Relaxed structures: P42/mmc PtS(101) on P42/mnm SnO2(100)

3 cells of PtS(101) on 5 of SnO2(100), with [1-1-1] along [012]; the film is strained by +2.9% and +0.8% in the plane and −1.7% along its normal. The learned potential PET-MAD placed the film on the substrate, for up to three pairs of terminations. DFT then relaxed up to 6 Å on each side of the interface, with the rest of the substrate held and the rest of the film rigid, and the same atoms of each slab alone.

The interface (80 O, 48 Pt, 48 S and 40 Sn atoms), relaxed in r2SCAN+rVV10:
216
Lattice="-6.4097 4.7519 0 -3.2048 -9.5039 0 0 0 56" pbc="T T F"
O -3.206 -7.779 6.923
O -6.411 -3.027 6.923
O -3.206 -3.027 6.923
O -6.41 1.725 6.923
O -3.206 1.725 6.923
Sn -4.808 -7.183 7.958
Sn -8.013 -2.431 7.958
Sn -4.808 -2.431 7.958
Sn -1.603 -2.431 7.958
Sn -4.808 2.321 7.958
O -6.41 -6.079 8.817
O -3.205 -6.079 8.817
O -6.41 -1.327 8.817
O -3.205 -1.327 8.817
O -6.41 3.425 8.817
O -8.013 -3.779 9.475
O -4.809 -3.779 9.475
O -1.604 -3.779 9.475
O -4.809 0.973 9.475
O -1.604 0.973 9.475
Sn -3.206 -9.499 10.359
Sn -6.411 -4.747 10.359
Sn -3.206 -4.747 10.359
Sn -6.411 0.005 10.359
Sn -3.206 0.005 10.359
O -8.013 -5.681 11.267
O -4.809 -5.681 11.267
O -8.013 -0.93 11.267
O -4.809 -0.93 11.267
O -1.604 -0.93 11.267
O -3.205 -8.053 11.819
O -6.41 -3.301 11.819
O -3.205 -3.301 11.819
O -6.41 1.451 11.819
O -3.205 1.451 11.819
Sn -4.807 -7.128 12.731
Sn -8.012 -2.376 12.731
Sn -4.807 -2.376 12.731
Sn -1.602 -2.376 12.731
Sn -4.807 2.376 12.731
O -6.41 -6.204 13.655
O -3.205 -6.204 13.655
O -6.41 -1.452 13.655
O -3.205 -1.452 13.655
O -6.41 3.3 13.655
O -8.012 -3.828 14.184
O -4.807 -3.828 14.184
O -1.602 -3.828 14.184
O -4.807 0.923 14.184
O -1.602 0.924 14.184
Sn -6.41 -4.752 15.107
Sn -3.205 -4.752 15.107
Sn -6.41 0 15.107
Sn -3.205 0 15.107
Sn 0 0 15.107
O -8.012 -5.676 16.031
O -4.807 -5.676 16.031
O -8.012 -0.924 16.031
O -4.807 -0.923 16.031
O -1.602 -0.923 16.031
O -3.205 -8.052 16.56
O -6.41 -3.299 16.56
O -3.205 -3.3 16.56
O -6.41 1.452 16.56
O -3.205 1.452 16.56
Sn -4.807 -7.128 17.483
Sn -8.012 -2.376 17.483
Sn -4.807 -2.376 17.483
Sn -1.602 -2.376 17.483
Sn -4.807 2.376 17.483
O -6.41 -6.204 18.407
O -3.205 -6.204 18.407
O -6.41 -1.452 18.407
O -3.205 -1.452 18.407
O -6.41 3.3 18.407
O -8.012 -3.828 18.936
O -4.807 -3.828 18.936
O -1.602 -3.828 18.936
O -4.807 0.923 18.936
O -1.602 0.924 18.936
Sn -6.41 -4.752 19.859
Sn -3.205 -4.752 19.859
Sn -6.41 0 19.859
Sn -3.205 0 19.859
Sn 0 0 19.859
O -8.007 -5.678 20.831
O -4.82 -5.698 20.796
O -8.021 -0.91 20.778
O -4.8 -0.891 20.767
O -1.593 -0.926 20.788
O -6.442 -3.236 21.234
O -3.157 -3.309 21.327
O -3.247 -8.095 21.356
O -6.375 1.402 21.394
O -3.216 1.408 21.38
Sn -4.809 -2.32 22.149
Sn -8.046 -2.382 22.183
Sn -1.55 -2.368 22.238
Sn -4.837 -7.168 22.283
Sn -4.785 2.361 22.317
O -3.244 -6.183 23.123
O -6.464 -1.431 23.105
O -3.154 -1.508 23.151
O -6.371 3.311 23.228
O -6.399 -6.218 23.278
O -4.919 -3.918 23.325
O -8.078 -3.7 23.768
O -1.525 -3.792 23.862
O -1.651 0.924 23.925
O -4.719 0.972 23.884
Sn -3.31 -4.572 24.332
Sn -6.434 -4.612 24.545
Sn -6.267 -0.111 24.627
Sn -0.018 -0.044 24.744
Sn -3.175 -0.269 24.802
O -4.799 -1.336 25.278
O -2.405 -5.833 25.655
O -1.462 -1.175 25.681
O -7.904 -5.289 25.769
O -4.777 -4.364 25.755
S -2.957 2.103 26.918
S -6.307 0.599 27.058
S -2.872 -5.885 27.201
Pt -0.922 -2.134 27.604
Pt -3.968 -7.814 27.726
Pt -7.264 -5.538 27.725
Pt -4.092 -4.069 27.717
Pt -3.989 0.162 27.699
Pt -7.183 -1.454 27.97
S -8.181 -3.519 28.433
S -4.954 -1.931 28.367
S -1.849 -0.238 28.423
S -6.932 2.12 29.834
S -6.884 -5.82 29.925
S -3.674 -4.216 29.938
Pt -4.69 -6.212 30.632
Pt -4.691 -2.264 30.642
Pt -7.895 0.118 30.605
Pt -4.707 1.703 30.584
Pt -7.929 -3.875 30.667
Pt -1.548 -0.674 30.651
S -5.709 -0.278 31.339
S -2.503 -6.617 31.36
S -2.527 1.309 31.356
S -7.692 -4.222 32.922
S -4.487 -2.638 32.922
S -1.282 -1.054 32.922
Pt -5.495 -4.625 33.63
Pt -2.291 -3.041 33.63
Pt -8.702 -2.251 33.629
Pt -5.497 -0.667 33.629
Pt -2.293 0.917 33.629
Pt -5.495 3.295 33.63
S -6.504 -6.614 34.336
S -3.299 -5.03 34.336
S -6.504 1.306 34.336
S -8.474 -2.676 35.894
S -5.269 -1.092 35.894
S -2.064 0.492 35.894
Pt -6.279 -7.042 36.601
Pt -3.074 -5.458 36.601
Pt -9.482 -4.664 36.602
Pt -6.277 -3.08 36.602
Pt -3.072 -1.496 36.602
Pt -6.279 0.878 36.601
S -7.285 -5.069 37.308
S -4.081 -3.485 37.308
S -0.876 -1.901 37.308
S -2.845 -5.883 38.866
S -6.05 0.453 38.866
S -2.846 2.037 38.866
Pt -3.854 -7.87 39.573
Pt -7.061 -5.497 39.572
Pt -3.856 -3.913 39.572
Pt -7.059 -1.534 39.573
Pt -3.854 0.05 39.573
Pt -7.061 2.423 39.572
S -8.067 -3.524 40.28
S -4.862 -1.94 40.28
S -1.657 -0.356 40.28
S -6.832 -5.922 41.837
S -3.627 -4.338 41.837
S -6.832 1.998 41.837
Pt -4.635 -6.325 42.545
Pt -7.842 -3.951 42.544
Pt -4.637 -2.368 42.544
Pt -1.432 -0.784 42.544
Pt -7.84 0.011 42.545
Pt -4.635 1.595 42.545
S -2.439 -6.731 43.251
S -5.644 -0.394 43.251
S -2.439 1.189 43.251
S -7.636 -4.343 44.811
S -4.431 -2.759 44.811
S -1.226 -1.175 44.811
Pt -5.44 -4.75 45.504
Pt -2.235 -3.166 45.504
Pt -8.644 -2.376 45.519
Pt -5.439 -0.792 45.519
Pt -2.235 0.792 45.519
Pt -5.44 3.171 45.504
S -6.449 -6.738 46.166
S -3.244 -5.154 46.166
S -6.449 1.181 46.166
S -8.441 -2.76 47.806
S -5.236 -1.176 47.806
S -2.031 0.408 47.806
Pt -6.274 -7.068 48.373
Pt -3.069 -5.484 48.373
Pt -9.428 -4.787 48.397
Pt -6.224 -3.204 48.397
Pt -3.019 -1.619 48.397
Pt -6.274 0.852 48.373
S -7.244 -5.174 49.118
S -4.039 -3.59 49.118
S -0.834 -2.006 49.118

The strained slab of P42/mmc PtS(101) alone (48 Pt and 48 S atoms), relaxed in r2SCAN+rVV10:
96
Lattice="-6.4097 4.7519 0 -3.2048 -9.5039 0 0 0 35.84" pbc="T T F"
S -6.117 -7.331 6.89
S -2.912 -5.747 6.89
S -6.117 0.589 6.89
Pt -3.938 -7.7 7.648
Pt -7.083 -5.447 7.618
Pt -3.878 -3.862 7.618
Pt -7.143 -1.364 7.648
Pt -3.938 0.22 7.648
Pt -7.081 2.474 7.618
S -8.123 -3.409 8.207
S -4.918 -1.825 8.207
S -1.713 -0.24 8.207
S -6.901 -5.799 9.8
S -3.696 -4.215 9.8
S -6.901 2.121 9.8
Pt -4.694 -6.225 10.417
Pt -7.899 0.111 10.417
Pt -4.694 1.695 10.417
Pt -7.904 -3.835 10.478
Pt -4.699 -2.251 10.478
Pt -1.494 -0.667 10.478
S -2.505 -6.616 11.178
S -5.71 -0.28 11.178
S -2.505 1.305 11.178
S -7.71 -4.209 12.756
S -4.505 -2.625 12.756
S -1.3 -1.041 12.756
Pt -5.513 -4.612 13.464
Pt -2.309 -3.028 13.464
Pt -8.72 -2.239 13.462
Pt -5.515 -0.655 13.462
Pt -2.31 0.929 13.462
Pt -5.513 3.308 13.464
S -6.522 -6.602 14.17
S -3.317 -5.018 14.17
S -6.522 1.318 14.17
S -8.491 -2.664 15.727
S -5.287 -1.08 15.727
S -2.082 0.504 15.727
Pt -6.297 -7.029 16.434
Pt -3.092 -5.445 16.434
Pt -9.5 -4.651 16.435
Pt -6.295 -3.067 16.435
Pt -3.09 -1.483 16.435
Pt -6.297 0.891 16.434
S -7.303 -5.056 17.141
S -4.098 -3.472 17.141
S -0.894 -1.888 17.141
S -2.863 -5.87 18.699
S -6.068 0.465 18.699
S -2.863 2.049 18.699
Pt -3.872 -7.858 19.407
Pt -7.078 -5.484 19.406
Pt -3.874 -3.9 19.406
Pt -7.077 -1.522 19.407
Pt -3.872 0.062 19.407
Pt -7.078 2.436 19.406
S -8.085 -3.511 20.113
S -4.88 -1.927 20.113
S -1.675 -0.343 20.113
S -6.85 -5.909 21.671
S -3.645 -4.325 21.671
S -6.85 2.011 21.671
Pt -4.653 -6.313 22.378
Pt -7.86 -3.939 22.377
Pt -4.655 -2.355 22.377
Pt -1.45 -0.771 22.377
Pt -7.858 0.024 22.378
Pt -4.653 1.607 22.378
S -2.457 -6.718 23.085
S -5.662 -0.382 23.085
S -2.457 1.202 23.085
S -7.654 -4.331 24.645
S -4.449 -2.747 24.645
S -1.244 -1.163 24.645
Pt -5.458 -4.737 25.337
Pt -2.253 -3.153 25.337
Pt -5.458 3.183 25.337
Pt -8.662 -2.363 25.352
Pt -5.457 -0.779 25.352
Pt -2.252 0.805 25.352
S -6.467 -6.726 25.999
S -3.262 -5.142 25.999
S -6.467 1.194 25.999
S -8.459 -2.747 27.639
S -5.254 -1.163 27.639
S -2.049 0.421 27.639
Pt -6.292 -7.056 28.207
Pt -3.087 -5.471 28.207
Pt -9.446 -4.775 28.231
Pt -6.241 -3.191 28.231
Pt -3.037 -1.607 28.231
Pt -6.292 0.864 28.207
S -7.262 -5.161 28.952
S -4.057 -3.577 28.952
S -0.852 -1.993 28.952
